Relaxed structures: NiBi2 with Sb on 3 of 16 Bi sites

The cell and atoms relaxed within their starting symmetry. The learned potential PET-MAD chose the sites of any additives.

The crystal (Bi13Ni8Sb3), relaxed in r2SCAN:
24
Lattice="8.0832 0.0241 -0.0827 2.8972 8.3422 -0.0606 1.8393 3.5808 8.4466" pbc="T T T"
Ni 3.145 0.955 -0.023
Sb 5.336 6.818 0.226
Bi 3.045 3.653 0.324
Bi 0.879 1.403 1.737
Bi 9.712 6.663 1.683
Ni 8.863 4.117 2.045
Ni 7.076 6.05 1.982
Bi 6.232 3.49 2.311
Bi 6.968 8.74 2.406
Bi 4.823 6.504 3.822
Sb 2.535 3.337 3.885
Ni 8.118 2.784 4.145
Ni 4.729 9.208 4.169
Bi 10.173 8.576 4.412
Bi 7.995 5.467 4.485
Bi 5.849 3.215 5.894
Bi 6.599 8.464 6.001
Ni 5.75 5.895 6.32
Ni 3.987 7.825 6.276
Bi 3.118 5.269 6.586
Bi 11.947 10.54 6.563
Bi 9.792 8.28 7.99
Sb 7.49 5.121 8.072
Ni 9.671 10.993 8.329
